Relaxed structures: In0.6875Ga0.3125As/In0.5625Al0.4375As on InP(001)

Each layer is strained to the substrate's lattice, and an alloy is one quasirandom cell.

A superlattice of the two layers (Al11As48Ga6In31), relaxed in r2SCAN:
96
Lattice="8.3226 0 0 0 8.3226 0 0 0 35.783" pbc="T T T"
In 4.171 4.18 0.691
In 8.313 4.181 0.684
Ga 4.173 8.313 0.709
In 8.315 8.308 0.704
As 2.19 0.004 2.173
As 2.08 4.159 2.229
As 6.244 4.165 2.244
As 6.135 8.319 2.189
In 2.122 2.078 3.79
In 6.203 2.077 3.792
In 2.126 6.247 3.779
In 6.205 6.247 3.774
As 0.001 2.072 5.314
As 8.315 6.255 5.279
As 4.162 2.185 5.435
As 4.178 6.144 5.403
Ga 4.178 4.184 6.884
In 8.3 4.182 6.865
In 4.181 8.31 6.864
In 8.297 8.307 6.865
As 2.18 4.259 8.316
As 6.138 4.162 8.401
As 2.079 8.228 8.377
As 6.237 0.003 8.463
In 2.109 2.089 9.79
Ga 6.201 2.081 9.8
Ga 2.118 6.242 9.783
Ga 6.211 6.243 9.793
As 0.005 6.224 11.096
As 8.221 2.097 11.18
As 4.163 6.326 11.207
As 4.251 1.993 11.288
In 4.179 4.179 12.723
In 8.305 4.183 12.723
Ga 4.182 8.304 12.698
In 8.309 8.3 12.705
As 2.196 8.321 14.156
As 6.132 8.307 14.188
As 2.083 4.158 14.258
As 6.241 4.167 14.292
In 2.128 2.055 15.794
In 6.198 2.053 15.804
In 2.131 6.263 15.788
In 6.199 6.263 15.804
As 0.004 2.031 17.311
As 0 6.286 17.291
As 4.16 2.156 17.45
As 4.17 6.159 17.432
In 8.306 4.169 18.808
Al 4.176 4.169 18.864
In 4.177 8.308 18.93
In 8.305 8.307 18.924
As 2.164 4.248 20.27
As 6.158 4.155 20.341
As 6.243 0.003 20.539
As 2.077 8.234 20.471
In 2.091 2.142 21.836
Al 6.231 2.137 21.794
Al 2.092 6.177 21.785
Al 6.232 6.182 21.777
As 4.166 6.129 23.139
As 8.318 6.119 23.123
As 4.284 2.179 23.271
As 8.201 2.186 23.253
Al 4.197 4.195 24.655
Al 8.288 4.193 24.653
In 4.199 8.278 24.655
In 8.28 8.277 24.658
As 2.082 4.166 25.941
As 6.241 4.28 26.06
As 2.087 0.003 26.163
As 6.23 8.218 26.284
In 2.102 2.157 27.628
In 6.227 2.153 27.628
In 2.101 6.175 27.628
Al 6.228 6.179 27.626
As 8.214 6.191 29.042
As 4.277 6.105 29.116
As 0.002 2.117 29.166
As 4.165 2.208 29.24
In 4.202 8.281 30.594
In 8.278 8.276 30.609
Al 4.198 4.199 30.672
In 8.28 4.199 30.726
As 2.201 4.288 32.104
As 2.084 8.202 32.103
As 6.111 4.168 32.237
As 6.234 8.32 32.237
In 2.12 2.073 33.525
Al 6.204 2.069 33.578
Al 2.119 6.258 33.569
Al 6.206 6.258 33.587
As 8.237 2.085 34.93
As 0.006 6.242 34.86
As 4.158 6.351 34.985
As 4.249 1.98 35.052
